Relaxed surfaces of CaN4 (Cmmm)

Miller indices refer to the conventional cell with roughly a = 4.7 Å, b = 6.0 Å, c = 6.2 Å. A slab's termination, or an adsorbate's site, needn't be the most stable one. Unless it was free, the lattice is the bulk crystal's, which may come from another functional.

A (100) slab (10 Ca and 40 N atoms), relaxed in r2SCAN:
50
Lattice="5.8891 0 0 0 12.2168 0 0 0 24.7946" pbc="T T F"
N 2.357 0 7.398
N 3.532 0 7.398
N 2.357 6.108 7.398
N 3.532 6.108 7.398
Ca 0 0 7.704
Ca 0 6.108 7.704
N 0 2.492 7.85
N 0 3.616 7.85
N 0 8.601 7.85
N 0 9.725 7.85
N 2.945 2.495 9.703
N 2.945 3.613 9.703
N 2.945 8.604 9.703
N 2.945 9.721 9.703
Ca 2.945 0 9.904
Ca 2.945 6.108 9.904
N 0.61 0 9.981
N 5.279 0 9.981
N 0.61 6.108 9.981
N 5.279 6.108 9.981
Ca 0 0 12.397
N 2.347 0 12.397
N 3.542 0 12.397
N 0 2.496 12.397
N 0 3.612 12.397
Ca 0 6.108 12.397
N 2.347 6.108 12.397
N 3.542 6.108 12.397
N 0 8.605 12.397
N 0 9.721 12.397
N 0.61 0 14.814
N 5.279 0 14.814
N 0.61 6.108 14.814
N 5.279 6.108 14.814
Ca 2.945 0 14.89
Ca 2.945 6.108 14.89
N 2.945 2.495 15.092
N 2.945 3.613 15.092
N 2.945 8.604 15.092
N 2.945 9.721 15.092
N 0 2.492 16.945
N 0 3.616 16.945
N 0 8.601 16.945
N 0 9.725 16.945
Ca 0 0 17.091
Ca 0 6.108 17.091
N 2.357 0 17.396
N 3.532 0 17.396
N 2.357 6.108 17.396
N 3.532 6.108 17.396

A (310) slab (14 Ca and 56 N atoms), relaxed in r2SCAN:
70
Lattice="11.0144 0 0 4.2392 10.166 0 0 0 26.3315" pbc="T T F"
N 0.844 0.563 7.341
N 15.205 10.134 7.719
N 7.874 0.922 8.691
N 7.244 1.861 8.668
Ca 5.742 3.827 8.703
N 4.506 5.97 8.668
N 3.881 6.912 8.691
Ca 13.396 8.928 8.681
N 11.472 7.646 9.012
N 3.874 2.582 9.06
N 2.929 1.952 9.342
N 10.527 7.016 9.308
N 10.549 2.7 9.909
N 9.943 3.644 9.934
N 7.19 7.774 9.934
N 6.552 8.697 9.909
Ca 1.042 0.695 10.047
Ca 8.705 5.802 10.199
N 6.853 4.567 10.645
N 14.469 9.643 10.676
N 5.874 3.915 11.011
N 13.489 8.99 10.991
N 5.347 0.568 11.228
N 2.582 4.716 11.228
N 12.975 5.643 11.213
N 10.202 9.803 11.213
Ca 11.609 7.737 11.544
Ca 4.011 2.673 11.585
N 2.139 1.426 12.185
N 9.767 6.509 12.237
N 1.176 0.784 12.517
N 8.798 5.863 12.575
N 8.897 1.589 13.168
N 8.274 2.514 13.164
Ca 6.889 4.591 13.152
N 5.505 6.669 13.164
N 4.891 7.6 13.168
Ca 14.521 9.678 13.179
N 4.981 3.319 13.814
N 12.613 8.406 13.757
N 4.017 2.677 14.146
N 11.643 7.76 14.094
Ca 2.145 1.43 14.746
Ca 9.801 6.532 14.788
N 11.824 3.535 15.104
N 11.209 4.466 15.119
N 8.436 8.626 15.119
N 7.814 9.553 15.104
N 0.282 0.188 15.321
N 7.921 5.279 15.34
N 6.941 4.626 15.655
N 14.557 9.702 15.687
Ca 12.705 8.467 16.132
Ca 5.114 3.408 16.285
N 7.228 0.459 16.398
N 6.622 1.403 16.422
N 3.844 5.572 16.422
N 3.206 6.495 16.398
N 3.227 2.151 16.99
N 10.883 7.253 17.023
N 2.282 1.521 17.272
N 9.938 6.624 17.319
Ca 0.415 0.276 17.628
N 9.297 3.181 17.641
N 6.514 7.357 17.641
N 9.927 2.242 17.663
Ca 8.014 5.341 17.65
N 5.89 8.299 17.663
N 6.205 4.135 18.613
N 5.312 3.54 18.991

A (201) slab (6 Ca and 24 N atoms, net moment 0.3 μB), relaxed in r2SCAN with the first 10 atoms held:
30
Lattice="5.8891 0 0 -2.9446 6.5791 0 0 0 27.706" pbc="T T F"
N 0 6.173 12.048
N 2.945 0.631 12.463
N -0.601 2.949 13.39
N 0.601 2.949 13.39
Ca 2.945 2.949 13.39
N 2.945 5.266 14.316
N 2.945 6.303 14.731
Ca 0 2.041 15.658
N 2.343 2.041 15.658
N 3.546 2.041 15.658
N 2.945 1.091 8.509
N 2.945 2.182 8.71
N -0.587 4.623 8.707
N 0.587 4.623 8.707
Ca 2.945 4.683 9.005
N 0 0.452 9.858
N 0 1.497 10.265
Ca 0 3.863 11.102
N 2.336 3.976 11.174
N 3.553 3.976 11.174
N 0 4.328 16.695
N 0 5.356 17.128
N 0.612 1.146 17.92
N 5.277 1.146 17.92
Ca 2.945 1.142 17.972
N 2.945 3.485 18.772
N 2.945 4.548 19.142
Ca 0 0.22 19.991
N 2.35 0.252 20.305
N 3.54 0.252 20.305

A (311) slab (14 Ca and 56 N atoms), relaxed in r2SCAN with the first 30 atoms held:
70
Lattice="7.2079 0 0 -1.6663 16.0396 0 0 0 25.0597" pbc="T T F"
Ca 6.833 2.292 10.551
Ca 2.396 10.311 10.551
N 4.718 1.121 11.173
N 5.876 4.343 11.156
N 0.281 9.141 11.173
N 1.439 12.363 11.156
N 3.772 0.598 11.451
N 5.385 5.396 11.467
N -0.665 8.618 11.451
N 0.948 13.416 11.467
Ca 4.428 7.447 12.072
Ca -0.009 15.467 12.072
N 0.7 1.479 12.677
N 2.313 6.277 12.693
N 3.47 9.499 12.677
N 5.083 14.297 12.693
N 0.208 2.532 12.988
N 1.366 5.753 12.971
N 2.979 10.552 12.988
N 4.137 13.773 12.971
Ca 6.459 4.583 13.593
Ca 2.022 12.603 13.593
N 4.344 3.413 14.214
N 5.502 6.635 14.198
N -0.093 11.433 14.214
N 1.065 14.655 14.198
N 3.397 2.889 14.492
N 5.011 7.687 14.508
N -1.04 10.909 14.492
N 0.573 15.707 14.508
N 5.566 5.734 8.042
N 6.506 6.347 8.039
N 1.129 13.754 8.042
N 2.069 14.367 8.039
N 5.164 1.615 8.665
N 0.727 9.634 8.665
N 4.769 2.698 8.825
N 0.332 10.718 8.825
Ca 1.191 7.367 9.24
Ca 3.961 15.387 9.24
Ca 3.897 4.781 9.617
N 1.37 5.118 9.611
Ca -0.54 12.8 9.617
N 4.141 13.138 9.611
N 3.504 7.036 9.759
N -0.933 15.055 9.759
N 0.543 0.22 9.903
N 1.383 3.968 9.851
N 3.314 8.24 9.903
N 4.153 11.988 9.851
Ca 1.244 1.651 15.078
Ca 4.015 9.671 15.078
N 6.31 0.428 15.471
N 1.873 8.448 15.471
N 0.93 7.898 15.739
N 3.701 15.918 15.739
N 0.134 3.607 15.828
N 2.905 11.627 15.828
N -0.326 4.638 16.114
N 2.445 12.657 16.114
Ca 6.035 6.778 16.441
Ca 1.598 14.797 16.441
N 2.704 5.348 16.502
N 3.711 5.815 16.493
N 5.475 13.367 16.502
N -0.726 13.834 16.493
N 2.481 0.831 17.306
N 5.252 8.85 17.306
N 2.089 1.847 17.635
N 4.86 9.867 17.635

A (421) slab (10 Ca and 40 N atoms, net moment 0.2 μB), relaxed in r2SCAN with the first 20 atoms held:
50
Lattice="7.2079 0 0 0.7395 10.9896 0 0 0 26.344" pbc="T T F"
N 3.354 7.843 11.066
N 4.718 0.604 11.293
N 3.772 0.047 11.496
N 5.876 3.797 11.722
Ca 2.396 9.791 11.949
N 5.385 4.796 12.176
N 7.489 8.546 12.402
N 6.543 7.989 12.605
N 0.7 0.75 12.832
Ca 4.428 6.744 13.059
N 0.208 1.749 13.285
N 2.313 5.5 13.512
N 1.366 4.942 13.715
N 3.47 8.692 13.942
Ca 6.459 3.697 14.168
N 2.979 9.692 14.395
N 4.344 2.453 14.622
N 3.397 1.895 14.825
N 5.502 5.646 15.052
Ca 1.282 0.651 15.278
N 4.812 6.938 8.467
N 5.112 8.088 8.487
N 5.186 1.451 8.801
N 5.122 2.607 8.94
Ca 2.536 7.875 8.885
N 0.672 6.357 9.28
Ca 6.046 10.083 9.277
N 6.985 5.728 9.542
N 1.331 9.697 9.514
Ca 4.694 4.88 9.797
N 1.016 10.783 10.008
N 2.49 3.8 10.091
N 1.565 3.203 10.298
N 3.594 6.705 10.707
Ca 6.774 1.822 10.864
N 6.965 10.544 15.369
N 5.03 6.671 15.502
N 6.013 9.993 15.571
N 0.402 2.604 16.227
Ca 4.076 8.556 16.29
N 7.12 3.572 16.645
N 2.016 7.254 16.564
N 1.071 6.681 16.772
Ca 6.161 5.587 17.279
N 2.862 4.091 17.446
N 3.854 4.585 17.412
N 2.642 10.196 17.405
N 1.899 10.932 17.838
N 5.508 7.634 18.311
N 5.18 8.662 18.678

A (110) slab (6 Ca and 24 N atoms), relaxed in r2SCAN with the first 10 atoms held:
30
Lattice="7.2079 0 0 -3.1452 6.4855 0 0 0 24.8062" pbc="T T F"
N 4.344 0.129 11.271
N 3.397 0.722 11.271
Ca 1.282 2.047 11.271
N -0.833 3.372 11.271
N -1.779 3.965 11.271
Ca 3.314 5.29 11.271
N 0.325 0.519 12.767
N 2.356 3.762 12.767
N 1.865 2.978 13.535
N 3.897 6.22 13.535
N 4.721 0.717 7.382
N 3.762 1.318 7.382
N -0.455 3.96 7.382
N -1.415 4.561 7.382
Ca 1.679 2.68 7.759
Ca 3.71 5.923 7.759
N 0.72 1.15 9.025
N 2.752 4.393 9.025
N 0.223 0.357 9.82
N 2.255 3.599 9.82
N 2.974 0.051 14.816
N -1.252 2.698 14.816
N 5.006 3.294 14.816
N 0.78 5.941 14.816
Ca 0.899 1.435 14.908
Ca 2.93 4.677 14.908
N 1.992 3.18 16.55
N 4.023 6.423 16.55
N 1.537 2.454 17.285
N 3.569 5.697 17.285
